Relaxed structures from a DFT study of N on O's site in amorphous In2O3

They can include metastable forms and reference structures, such as a clean host or a free molecule. Learned potentials proposed many of the starting structures, and made any amorphous part.

A periodic cell (72 In, 1 N and 107 O atoms, net moment 1 μB), relaxed in r2SCAN:
180
Lattice="13.4364 0 0 0 13.4364 0 0 0 13.4364" pbc="T T T"
O 1.976 3.829 0.197
O 11.236 4.165 0.218
O 12.952 12.032 0.192
O 0.174 9.221 0.311
O 6.269 7.471 0.356
O 12.451 1.759 0.488
O 11.149 7.228 0.553
In 7.1 9.464 0.593
In 2.285 9.117 0.748
O 8.783 2.533 0.802
In 7.096 3.695 0.784
In 13.358 3.877 0.936
O 1.879 7.031 0.869
O 9.81 13.283 1.021
In 13.21 7.19 1.105
In 1.784 12.668 1.123
O 7.975 11.264 1.222
O 8.189 5.561 1.265
O 10.802 10.354 1.307
O 5.306 10.515 1.418
O 6.871 0.548 1.608
In 3.757 3.9 1.631
In 9.881 8.495 1.724
In 10.527 5.407 1.764
In 12.859 10.553 1.87
O 4.564 5.816 1.981
O 1.562 10.781 2.134
O 5.838 3.407 2.32
In 6.494 6.542 2.334
O 3.372 1.957 2.422
O 12.676 5.503 2.352
O 7.864 8.427 2.363
In 12.41 0.975 2.463
In 8.747 1.278 2.451
In 9.843 11.754 2.609
In 6.521 12.061 2.58
O 0.943 0.167 2.687
O 0.041 2.838 2.788
O 2.906 8.529 2.782
O 2.093 4.678 2.888
O 13.193 8.705 2.989
In 2.993 6.485 3.137
O 11.965 12.221 3.079
In 5.354 1.562 3.16
In 4.693 9.556 3.183
O 10.636 1.555 3.33
O 10.37 7.17 3.259
O 9.872 4.41 3.416
O 4.849 13.003 3.433
In 1.773 1.882 3.711
N 8.341 12.746 3.67
O 5.694 7.886 3.869
In 0.28 4.585 4.049
In 1.557 9.669 4.022
O 7.505 1.893 4.104
O 9.54 10.191 4.082
O 7.009 5.532 4.186
O 6.246 10.669 4.212
In 7.673 9.196 4.28
In 12.074 7.641 4.524
In 9.09 5.956 4.638
In 10.515 3.032 4.824
O 3.541 10.285 4.769
In 13.08 12.598 4.858
O 0.105 1.118 4.961
O 0.283 6.405 5.021
O 4.906 2.563 5.073
In 6.863 3.618 5.165
O 3.454 6.124 5.213
O 0.936 11.164 5.336
In 4.659 12.02 5.266
O 1.736 3.278 5.352
In 8.185 0.331 5.494
O 12.308 3.861 5.593
In 5.687 6.686 5.619
O 8.079 7.684 5.568
O 12.077 9.33 5.708
O 8.89 4.156 5.891
O 10.721 6.615 5.91
O 1.655 8.635 5.908
In 10.392 10.649 5.921
In 3.566 4.083 6.148
O 9.811 1.502 6.172
O 6.367 13.059 6.163
O 11.805 12.084 6.405
O 3.494 13.413 6.365
O 5.639 4.809 6.537
In 0.075 2.395 6.599
In 1.62 6.656 6.634
In 5.154 1.234 6.824
In 3.511 9.348 6.751
O 8.926 12.237 6.826
In 0.256 9.971 6.945
O 7.027 2.386 7.129
O 4.958 7.905 7.136
O 4.868 10.965 7.179
In 9.371 7.751 7.275
In 11.613 5.432 7.404
In 10.597 0.002 7.524
O 9.844 9.692 7.629
In 9.046 2.945 7.666
O 12.42 1.035 7.847
O 2.61 5.192 7.785
O 4.173 2.778 7.858
In 6.814 11.834 7.893
O 11.016 3.574 7.99
O 2.187 10.597 8.008
O 0.003 6.156 8.09
O 7.639 6.877 8.109
In 3.474 12.29 8.194
O 1.102 2.793 8.322
In 6.043 3.854 8.423
O 2.207 7.935 8.448
O 10.379 6.569 8.677
O 5.243 13.428 8.689
O 12.818 9.47 8.761
In 6.196 8.077 8.876
O 6.933 9.981 8.874
O 1.973 0.044 9.137
O 9.739 1.365 9.06
In 2.837 2.005 9.245
O 8.117 4.155 9.208
O 11.12 12.289 9.334
In 13.272 13.268 9.278
In 0.987 4.54 9.386
In 3.434 6.406 9.366
In 10.95 10.169 9.372
O 5.182 5.326 9.577
In 11.553 2.575 9.735
In 0.189 7.683 9.7
O 7.616 12.456 9.746
In 8.65 6.156 9.779
In 2.8 9.569 9.841
O 4.439 8.218 10.034
O 6.056 2.635 10.299
O 12.59 4.303 10.322
O 9.413 9.114 10.324
O 3.752 11.344 10.418
O 1.62 6.199 10.52
In 9.418 13.306 10.508
In 5.924 0.465 10.627
O 13.085 1.448 10.596
O 2.693 3.56 10.678
In 7.807 10.425 10.703
O 7.025 7.159 10.93
O 3.765 0.998 11.011
In 8.088 3.014 10.999
O 1.225 9.061 11.005
O 0.423 12.198 11.008
O 12.169 7.333 11.135
O 10.156 3.118 11.305
In 2.465 12.79 11.257
In 5.065 4.284 11.42
O 9.67 6.17 11.636
O 7.933 1.026 11.678
O 11.45 10.281 11.686
In 11.656 5.348 11.823
In 10.527 8.287 11.929
O 10.917 0.281 12.024
O 4.01 6.005 12.012
In 5.157 7.768 12.013
In 0.05 10.385 12.004
O 8.908 11.754 11.996
O 6.341 9.785 12.059
O 7.119 4.463 12.271
In 13.045 0.421 12.38
In 2.873 2.342 12.445
O 5.829 12.701 12.37
In 2.022 5.775 12.586
In 4.663 10.992 12.589
O 3.72 9.104 12.749
In 7.941 6.53 12.796
O 1.67 0.681 12.917
O 13.41 5.567 13.035
In 10.495 2.17 13.145
O 2.681 11.595 13.076
In 10.722 11.798 13.051
O 4.664 3.189 13.181
O 8.885 8.509 13.244
In 7.713 13.033 13.307

A periodic cell (72 In, 1 N and 107 O atoms, net moment 1 μB), relaxed in HSE06:
180
Lattice="13.4364 0 0 0 13.4364 0 0 0 13.4364" pbc="T T T"
O 1.94 3.83 0.181
O 11.255 4.191 0.231
O 12.982 12.027 0.181
O 0.194 9.222 0.305
O 6.277 7.482 0.366
O 12.458 1.764 0.468
O 11.164 7.223 0.583
In 7.108 9.467 0.593
In 2.296 9.111 0.748
O 8.862 2.513 0.851
In 7.242 3.726 0.873
O 1.887 7.042 0.872
In 13.37 3.899 0.954
In 13.223 7.204 1.122
In 1.715 12.643 1.053
O 9.883 13.239 1.076
O 7.979 11.263 1.209
O 8.218 5.6 1.291
O 10.817 10.335 1.324
O 5.323 10.514 1.425
O 6.935 0.52 1.604
In 3.766 3.88 1.598
In 9.889 8.482 1.731
In 10.583 5.422 1.803
In 12.869 10.533 1.865
O 4.585 5.784 1.989
O 1.567 10.771 2.114
O 5.848 3.367 2.24
In 6.493 6.556 2.338
In 12.41 0.97 2.431
O 12.703 5.515 2.372
O 7.879 8.435 2.364
In 8.789 1.229 2.462
O 3.407 1.992 2.473
O 0.941 0.204 2.593
In 9.88 11.733 2.633
In 6.552 12.051 2.582
O 0.031 2.837 2.788
O 2.076 4.694 2.842
O 2.925 8.523 2.786
O 13.208 8.7 3.003
In 3.001 6.472 3.098
O 12.003 12.199 3.074
In 5.386 1.582 3.178
In 4.706 9.563 3.176
O 10.39 7.177 3.279
O 10.664 1.534 3.357
O 9.884 4.425 3.429
O 4.922 13.027 3.445
In 1.771 1.875 3.677
N 8.364 12.717 3.681
O 5.701 7.89 3.861
In 1.569 9.667 4.006
O 7.533 1.902 4.098
In 0.304 4.573 4.062
O 9.537 10.193 4.101
O 7.001 5.527 4.193
O 6.261 10.656 4.205
In 7.681 9.186 4.281
In 12.083 7.621 4.545
In 9.091 5.955 4.65
O 3.545 10.332 4.73
In 10.504 3.029 4.827
In 13.07 12.582 4.865
O 0.229 1.053 4.966
O 4.946 2.571 5.089
O 0.268 6.377 5.067
In 6.876 3.617 5.203
O 3.467 6.089 5.168
O 1.752 3.283 5.322
O 0.893 11.115 5.329
In 4.696 12.043 5.259
In 8.197 0.323 5.484
O 12.314 3.798 5.565
In 5.601 6.649 5.572
O 8.128 7.689 5.558
O 12.081 9.291 5.739
O 8.886 4.152 5.896
O 10.725 6.59 5.933
O 1.698 8.613 5.897
In 10.396 10.614 5.926
In 3.561 4.074 6.149
O 9.782 1.513 6.185
O 6.383 13.09 6.169
O 11.73 12.103 6.333
O 3.53 13.404 6.376
In 0.087 2.365 6.561
O 5.627 4.813 6.558
In 1.604 6.652 6.664
In 3.537 9.397 6.683
In 5.162 1.239 6.835
O 8.905 12.248 6.845
In 0.283 9.91 6.94
O 4.948 7.941 7.063
O 7.013 2.415 7.167
O 4.895 10.982 7.152
In 9.359 7.743 7.283
In 10.584 0.005 7.516
In 11.59 5.443 7.451
O 9.85 9.676 7.63
In 9.031 2.953 7.679
O 12.443 0.973 7.765
O 2.619 5.21 7.77
O 4.153 2.761 7.856
In 6.84 11.871 7.896
O 10.996 3.584 8.002
O 2.23 10.569 7.972
O 13.418 6.141 8.124
O 7.617 6.944 8.155
In 3.496 12.284 8.19
O 1.067 2.822 8.281
In 6.01 3.847 8.449
O 2.152 7.904 8.491
O 10.322 6.557 8.688
O 5.268 13.415 8.695
In 6.148 8.153 8.797
O 12.816 9.47 8.751
O 6.907 10.024 8.888
O 1.959 0.032 9.098
O 9.752 1.369 9.063
In 2.78 2.003 9.206
O 8.093 4.158 9.232
O 11.114 12.294 9.32
In 13.257 13.284 9.256
In 0.93 4.521 9.419
In 3.398 6.375 9.402
In 10.954 10.188 9.355
O 5.118 5.267 9.619
In 0.195 7.691 9.72
In 11.499 2.612 9.761
In 8.603 6.159 9.799
In 2.796 9.554 9.809
O 7.644 12.463 9.75
O 4.437 8.194 10.01
O 6.047 2.643 10.33
O 9.415 9.184 10.335
O 12.538 4.323 10.361
O 3.723 11.333 10.388
O 1.597 6.179 10.546
In 9.421 13.323 10.519
In 5.893 0.485 10.633
O 13.014 1.448 10.561
O 2.529 3.518 10.634
In 7.798 10.466 10.704
O 3.73 1.005 10.965
In 8.062 3.005 11.018
O 7.005 7.092 10.988
O 1.223 9.101 10.988
O 0.407 12.214 10.986
O 12.153 7.373 11.134
In 2.454 12.789 11.222
O 10.111 3.101 11.325
In 5.121 4.314 11.489
O 9.669 6.195 11.639
O 7.914 1.02 11.682
O 11.453 10.3 11.714
In 11.664 5.411 11.861
In 10.509 8.321 11.914
O 10.903 0.281 12.048
O 4.002 6.014 12.024
In 5.167 7.768 12.008
In 0.047 10.4 12.001
O 8.907 11.776 12.01
O 6.351 9.791 12.06
In 13.024 0.424 12.347
O 7.138 4.426 12.345
O 5.816 12.691 12.343
In 2.798 2.356 12.382
In 2.019 5.773 12.604
In 4.66 10.988 12.579
In 7.956 6.542 12.82
O 3.741 9.105 12.767
O 1.639 0.679 12.856
O 2.693 11.617 13.04
In 10.529 2.201 13.144
O 4.553 3.18 13.13
O 13.412 5.603 13.059
In 10.711 11.8 13.073
O 8.9 8.508 13.257
In 7.689 13.018 13.292

A periodic cell (72 In and 108 O atoms), relaxed in r2SCAN:
180
Lattice="13.4364 0 0 0 13.4364 0 0 0 13.4364" pbc="T T T"
O 1.969 3.828 0.188
O 11.226 4.171 0.209
O 12.958 12.039 0.195
O 0.166 9.221 0.303
O 6.266 7.477 0.353
O 12.442 1.762 0.476
O 11.144 7.225 0.543
In 7.101 9.473 0.593
In 2.277 9.12 0.738
O 8.764 2.496 0.781
In 7.096 3.689 0.777
In 13.353 3.876 0.931
O 1.874 7.033 0.867
In 13.204 7.19 1.099
In 1.74 12.662 1.099
O 9.82 13.245 1.054
O 8.184 5.558 1.255
O 10.803 10.34 1.295
O 7.983 11.266 1.273
O 5.306 10.534 1.397
O 6.813 0.553 1.561
In 3.749 3.908 1.621
In 9.88 8.489 1.722
In 10.521 5.408 1.76
In 12.848 10.546 1.872
O 4.557 5.824 1.978
O 1.551 10.781 2.127
O 5.834 3.42 2.314
O 12.669 5.501 2.345
In 6.49 6.544 2.328
In 12.379 0.968 2.448
In 8.71 1.248 2.448
O 3.358 1.966 2.415
O 7.862 8.42 2.354
In 9.822 11.721 2.625
In 6.516 12.101 2.56
O 0.914 0.166 2.672
O 0.02 2.833 2.783
O 2.917 8.54 2.767
O 2.08 4.685 2.87
O 13.196 8.696 2.982
In 5.339 1.579 3.15
In 2.978 6.493 3.122
O 11.943 12.206 3.09
In 4.707 9.572 3.163
O 10.615 1.545 3.326
O 10.369 7.16 3.252
O 9.855 4.408 3.406
O 4.859 13.019 3.443
O 8.396 12.839 3.599
In 1.755 1.88 3.697
O 5.703 7.908 3.868
In 0.273 4.583 4.042
In 1.564 9.669 4.011
O 7.479 1.882 4.113
O 9.567 10.156 4.061
O 7 5.537 4.182
O 6.281 10.708 4.173
In 7.68 9.201 4.268
In 12.071 7.636 4.516
In 9.083 5.956 4.634
In 10.505 3.029 4.809
O 3.558 10.286 4.756
In 13.084 12.596 4.849
O 0.118 1.111 4.966
O 0.279 6.404 5.015
O 4.891 2.57 5.067
In 6.855 3.618 5.16
O 3.45 6.128 5.198
O 1.725 3.287 5.339
O 0.947 11.164 5.323
In 4.66 12.022 5.261
In 8.19 0.313 5.449
O 12.297 3.859 5.583
In 5.674 6.69 5.607
O 8.077 7.69 5.561
O 12.09 9.322 5.702
O 8.882 4.153 5.882
O 10.715 6.617 5.904
O 1.663 8.636 5.897
In 10.409 10.638 5.902
In 3.559 4.082 6.136
O 6.38 13.054 6.138
O 9.799 1.491 6.152
O 11.822 12.071 6.409
O 3.502 13.412 6.366
O 5.63 4.814 6.53
In 0.069 2.4 6.59
In 1.616 6.657 6.625
In 3.515 9.35 6.74
In 5.16 1.235 6.812
O 8.939 12.226 6.76
In 0.263 9.977 6.936
O 7.013 2.394 7.128
O 4.948 7.899 7.135
O 4.876 10.964 7.166
In 9.365 7.755 7.27
In 11.605 5.433 7.398
In 10.592 13.432 7.505
O 9.845 9.697 7.617
In 9.034 2.937 7.653
O 12.408 1.04 7.834
O 4.167 2.774 7.849
O 2.606 5.193 7.775
In 6.82 11.826 7.875
O 11.001 3.577 7.978
O 2.193 10.597 7.995
O 13.433 6.155 8.083
O 7.636 6.876 8.104
In 3.481 12.289 8.193
O 1.092 2.796 8.316
In 6.033 3.86 8.416
O 2.193 7.935 8.444
O 10.376 6.575 8.672
O 5.261 13.419 8.673
O 12.818 9.477 8.753
In 6.192 8.071 8.874
O 6.926 9.976 8.867
O 9.732 1.359 9.043
O 1.967 0.043 9.125
In 2.829 2.007 9.235
O 8.11 4.155 9.198
O 11.112 12.293 9.324
In 13.265 13.27 9.262
In 0.978 4.542 9.381
In 3.425 6.409 9.355
In 10.948 10.172 9.362
O 5.174 5.331 9.572
In 11.541 2.578 9.72
In 0.184 7.687 9.69
O 7.64 12.443 9.719
In 8.648 6.153 9.772
In 2.794 9.569 9.834
O 4.432 8.218 10.03
O 6.043 2.641 10.291
O 12.578 4.307 10.313
O 9.409 9.124 10.317
O 3.743 11.348 10.402
O 1.614 6.2 10.514
In 9.42 13.305 10.502
In 5.918 0.469 10.613
O 13.066 1.447 10.583
O 2.683 3.56 10.67
In 7.8 10.43 10.697
O 7.019 7.158 10.923
O 3.76 0.996 10.998
In 8.077 3.015 10.988
O 1.218 9.067 10.998
O 0.409 12.203 10.998
O 12.164 7.343 11.129
In 2.454 12.791 11.245
O 10.144 3.117 11.292
In 5.06 4.288 11.415
O 9.665 6.177 11.629
O 7.918 1.022 11.652
O 11.44 10.294 11.685
In 11.652 5.359 11.816
In 10.521 8.296 11.924
O 10.898 0.282 12.033
O 4.006 6.006 12.016
In 5.153 7.769 12.01
In 0.041 10.389 11.999
O 8.887 11.758 12.011
O 6.34 9.787 12.06
O 7.114 4.463 12.265
O 5.828 12.688 12.339
In 13.03 0.423 12.366
In 2.868 2.341 12.436
In 2.016 5.775 12.58
In 4.654 10.992 12.581
O 3.713 9.105 12.741
In 7.936 6.534 12.791
O 1.657 0.684 12.898
O 13.405 5.568 13.029
In 10.49 2.186 13.136
O 2.666 11.593 13.061
In 10.707 11.799 13.063
O 4.655 3.19 13.174
O 8.88 8.516 13.239
In 7.697 13.047 13.296

A periodic cell (72 In, 1 N and 107 O atoms, charge -1), relaxed in r2SCAN:
180
Lattice="13.4364 0 0 0 13.4364 0 0 0 13.4364" pbc="T T T"
O 1.956 3.818 0.185
O 11.214 4.198 0.225
O 13.021 12.033 0.199
O 0.167 9.206 0.316
O 12.515 1.829 0.394
O 6.287 7.496 0.364
O 11.15 7.24 0.569
In 7.131 9.515 0.581
In 2.277 9.118 0.749
O 8.844 2.434 0.831
In 7.201 3.656 0.848
O 1.88 7.033 0.887
In 13.364 3.861 0.971
In 13.209 7.182 1.129
O 8.024 11.364 1.117
In 1.69 12.642 1.071
O 8.204 5.565 1.282
O 10.808 10.333 1.343
O 10.395 13.288 1.263
O 5.354 10.558 1.387
O 6.814 0.591 1.487
In 3.749 3.885 1.603
In 10.532 5.411 1.793
In 9.88 8.493 1.757
In 12.87 10.506 1.892
O 4.551 5.812 1.955
O 1.576 10.771 2.137
In 12.244 0.829 2.278
O 5.819 3.417 2.275
In 6.474 6.549 2.323
O 3.357 1.961 2.437
O 12.665 5.502 2.372
O 7.859 8.476 2.359
In 8.784 1.163 2.479
O 0.823 0.181 2.608
In 6.647 12.124 2.599
O 13.395 2.802 2.819
O 2.052 4.689 2.828
O 2.942 8.54 2.768
In 9.95 11.699 2.767
O 13.219 8.662 3.005
In 5.365 1.576 3.142
In 2.976 6.484 3.099
In 4.733 9.59 3.138
O 12.053 12.044 3.199
O 10.363 7.144 3.268
O 10.688 1.55 3.41
O 9.848 4.403 3.426
O 4.916 13.009 3.418
N 8.448 12.797 3.569
In 1.714 1.868 3.664
O 5.696 7.903 3.852
In 1.591 9.664 4.023
O 7.463 1.911 4.095
In 0.269 4.569 4.055
O 9.647 10.012 4.124
O 6.99 5.53 4.166
O 6.286 10.679 4.189
In 7.701 9.2 4.298
In 12.063 7.637 4.538
In 9.067 5.947 4.645
O 3.58 10.3 4.738
In 10.498 3.028 4.839
In 13.147 12.604 4.881
O 0.412 1.02 5.122
O 4.883 2.583 5.062
O 0.248 6.384 5.055
In 6.853 3.613 5.168
O 3.452 6.125 5.177
In 4.708 12.031 5.241
O 1.714 3.352 5.322
In 8.225 0.248 5.4
O 0.971 11.129 5.361
O 12.29 3.848 5.622
In 5.673 6.693 5.593
O 8.032 7.662 5.588
O 12.125 9.291 5.766
O 8.869 4.166 5.902
O 10.697 6.619 5.916
O 1.712 8.608 5.9
In 10.45 10.628 5.941
In 3.558 4.088 6.116
O 9.751 1.5 6.188
O 6.401 13.075 6.152
O 3.528 13.401 6.343
O 11.817 12.111 6.404
O 5.626 4.83 6.53
In 0.1 2.41 6.592
In 1.613 6.641 6.636
In 3.559 9.363 6.705
In 5.165 1.246 6.797
O 8.934 12.198 6.826
In 0.311 9.934 6.965
O 4.945 7.888 7.142
O 6.983 2.428 7.162
O 4.907 10.967 7.153
In 9.355 7.751 7.279
In 11.604 5.436 7.401
In 10.569 0.009 7.513
O 9.866 9.68 7.645
In 9.002 2.941 7.67
O 12.376 1.079 7.834
O 4.151 2.779 7.836
O 2.617 5.199 7.782
In 6.854 11.827 7.863
O 10.95 3.611 8.014
O 2.23 10.572 7.981
O 13.429 6.146 8.11
O 7.639 6.878 8.138
In 3.487 12.287 8.162
O 1.073 2.812 8.331
In 6.005 3.885 8.423
O 2.151 7.923 8.481
O 5.25 13.424 8.649
O 10.383 6.589 8.684
O 12.837 9.496 8.789
In 6.185 8.071 8.882
O 6.94 9.968 8.863
O 1.951 0.031 9.08
O 9.71 1.368 9.066
In 2.807 2.009 9.208
O 8.09 4.17 9.222
In 13.251 13.276 9.228
O 11.113 12.302 9.328
In 0.964 4.544 9.416
In 3.41 6.402 9.376
In 10.96 10.184 9.385
O 5.163 5.339 9.606
In 11.527 2.586 9.718
In 0.188 7.692 9.717
O 7.625 12.444 9.728
In 8.665 6.153 9.792
In 2.786 9.559 9.827
O 4.429 8.21 10.04
O 6.022 2.663 10.293
O 12.567 4.304 10.35
O 9.423 9.148 10.353
O 3.732 11.335 10.386
In 9.409 13.316 10.515
In 5.872 0.503 10.565
O 13.052 1.442 10.56
O 1.609 6.203 10.55
O 2.637 3.563 10.65
In 7.804 10.445 10.692
O 3.72 1.006 10.945
In 8.061 3.018 10.995
O 7.022 7.14 10.952
O 1.223 9.083 11.025
O 0.397 12.202 10.967
O 12.167 7.36 11.153
In 2.446 12.779 11.218
O 10.125 3.125 11.292
In 5.076 4.291 11.456
O 7.859 1.026 11.639
O 9.674 6.19 11.65
O 11.433 10.328 11.743
In 11.66 5.377 11.848
O 10.877 0.296 12.045
O 4.009 6.001 12.045
In 5.167 7.757 12.021
In 10.536 8.321 11.962
O 6.341 9.804 12.049
In 0.045 10.41 12.023
O 8.877 11.812 12.017
In 13.022 0.408 12.333
O 7.126 4.433 12.326
O 5.689 12.707 12.264
In 2.824 2.34 12.401
In 2.017 5.769 12.608
In 4.62 10.964 12.576
In 7.948 6.531 12.815
O 3.726 9.075 12.766
O 1.66 0.658 12.861
O 2.623 11.55 13.038
In 10.536 2.215 13.124
O 4.603 3.151 13.147
O 13.407 5.569 13.064
In 10.67 11.823 13.136
In 7.505 13.036 13.214
O 8.889 8.515 13.261

A periodic cell (72 In, 1 N and 107 O atoms, charge -1), relaxed in HSE06:
180
Lattice="13.4364 0 0 0 13.4364 0 0 0 13.4364" pbc="T T T"
O 1.928 3.824 0.176
O 11.218 4.224 0.235
O 13.04 12.026 0.185
O 0.189 9.211 0.313
O 12.509 1.839 0.384
O 6.289 7.507 0.373
O 11.164 7.242 0.595
In 7.135 9.513 0.583
In 2.29 9.111 0.752
O 8.89 2.422 0.863
In 7.295 3.677 0.91
O 1.885 7.043 0.881
In 13.366 3.877 0.974
In 1.665 12.633 1.028
In 13.222 7.195 1.141
O 8.007 11.359 1.098
O 8.215 5.589 1.302
O 10.441 13.258 1.296
O 10.817 10.332 1.372
O 5.359 10.544 1.387
O 6.861 0.567 1.48
In 3.754 3.869 1.584
In 10.578 5.43 1.824
In 9.891 8.493 1.763
In 12.885 10.498 1.885
O 4.572 5.784 1.958
O 1.587 10.765 2.118
O 5.825 3.381 2.211
In 12.257 0.84 2.27
In 6.476 6.557 2.325
O 12.69 5.513 2.382
O 7.877 8.479 2.36
O 0.832 0.216 2.537
In 8.807 1.133 2.484
O 3.385 1.985 2.477
In 6.686 12.119 2.601
O 13.408 2.816 2.807
O 2.054 4.705 2.809
O 2.958 8.533 2.773
In 10.008 11.703 2.81
O 13.235 8.664 3.016
In 3 6.475 3.077
In 4.748 9.595 3.134
In 5.391 1.591 3.159
O 12.102 12.028 3.207
O 10.383 7.158 3.285
O 10.706 1.552 3.409
O 9.865 4.424 3.437
O 4.984 13.026 3.433
In 1.713 1.866 3.635
N 8.481 12.785 3.571
O 5.701 7.901 3.841
In 1.601 9.663 4.008
O 7.481 1.92 4.093
In 0.292 4.564 4.06
O 9.645 10.025 4.146
O 6.988 5.523 4.173
O 6.306 10.666 4.178
In 7.714 9.19 4.295
In 12.075 7.622 4.553
In 9.07 5.946 4.655
O 3.587 10.339 4.704
In 10.492 3.023 4.835
In 13.148 12.587 4.91
O 0.457 0.984 5.096
O 4.914 2.585 5.082
O 3.476 6.089 5.139
O 0.241 6.362 5.088
In 6.865 3.608 5.198
In 4.744 12.05 5.239
O 1.728 3.336 5.3
In 8.241 0.234 5.392
O 0.947 11.088 5.361
O 12.296 3.802 5.593
In 5.61 6.658 5.551
O 8.071 7.663 5.578
O 12.133 9.258 5.787
O 8.871 4.156 5.903
O 10.7 6.598 5.933
O 1.746 8.589 5.89
In 10.455 10.594 5.953
In 3.556 4.078 6.116
O 9.735 1.502 6.192
O 6.423 13.098 6.164
O 11.768 12.108 6.359
O 3.565 13.389 6.363
O 5.622 4.829 6.546
In 0.101 2.38 6.554
In 3.577 9.407 6.647
In 1.595 6.64 6.663
In 5.176 1.247 6.813
O 8.932 12.201 6.833
In 0.333 9.883 6.962
O 4.942 7.927 7.065
O 4.928 10.981 7.132
O 6.976 2.448 7.193
In 9.341 7.734 7.287
In 11.58 5.437 7.434
In 10.567 0.006 7.506
O 9.868 9.654 7.645
In 8.996 2.941 7.676
O 12.408 1.011 7.759
O 4.135 2.761 7.838
O 2.626 5.218 7.761
In 6.877 11.856 7.871
O 10.947 3.602 8.016
O 2.264 10.548 7.954
O 13.403 6.129 8.137
O 7.613 6.938 8.182
In 3.508 12.279 8.172
O 1.039 2.843 8.288
In 5.978 3.879 8.442
O 2.103 7.897 8.515
O 10.322 6.557 8.688
O 5.281 13.409 8.665
In 6.133 8.141 8.801
O 12.828 9.488 8.774
O 6.912 10.003 8.876
O 1.942 0.026 9.054
O 9.731 1.365 9.063
In 2.751 2.013 9.176
O 8.073 4.167 9.238
In 13.241 13.288 9.221
O 11.117 12.3 9.318
In 0.898 4.528 9.441
In 3.373 6.373 9.406
In 10.96 10.197 9.364
O 5.103 5.29 9.633
In 11.475 2.614 9.748
In 0.186 7.698 9.734
O 7.681 12.429 9.719
In 8.614 6.152 9.812
In 2.779 9.547 9.805
O 4.423 8.189 10.014
O 6.006 2.68 10.319
O 12.513 4.317 10.388
O 9.428 9.206 10.361
O 3.699 11.332 10.357
O 12.983 1.439 10.538
In 9.415 13.328 10.525
In 5.833 0.536 10.578
O 2.493 3.525 10.618
O 1.583 6.183 10.568
In 7.799 10.475 10.691
O 3.688 1.019 10.914
In 8.033 3.01 11.01
O 7.001 7.072 11.01
O 1.211 9.12 11.005
O 0.389 12.218 10.959
O 12.146 7.39 11.149
In 2.438 12.784 11.199
O 10.079 3.099 11.312
In 5.124 4.327 11.51
O 7.828 1.018 11.62
O 9.668 6.21 11.652
O 11.431 10.338 11.779
In 11.659 5.43 11.879
In 10.517 8.348 11.95
O 3.997 6.015 12.046
In 5.174 7.762 12.015
O 6.349 9.807 12.048
In 0.036 10.423 12.023
O 8.879 11.831 12.028
O 10.863 0.297 12.073
O 5.683 12.696 12.236
In 13.001 0.412 12.318
In 2.764 2.358 12.356
O 7.139 4.401 12.38
In 2.012 5.769 12.621
In 4.626 10.962 12.58
O 1.631 0.667 12.82
In 7.959 6.54 12.84
O 3.732 9.082 12.766
O 2.658 11.594 13.02
In 10.552 2.241 13.129
O 4.519 3.16 13.107
O 13.404 5.596 13.08
In 10.653 11.822 13.157
In 7.484 13.025 13.196
O 8.902 8.513 13.273
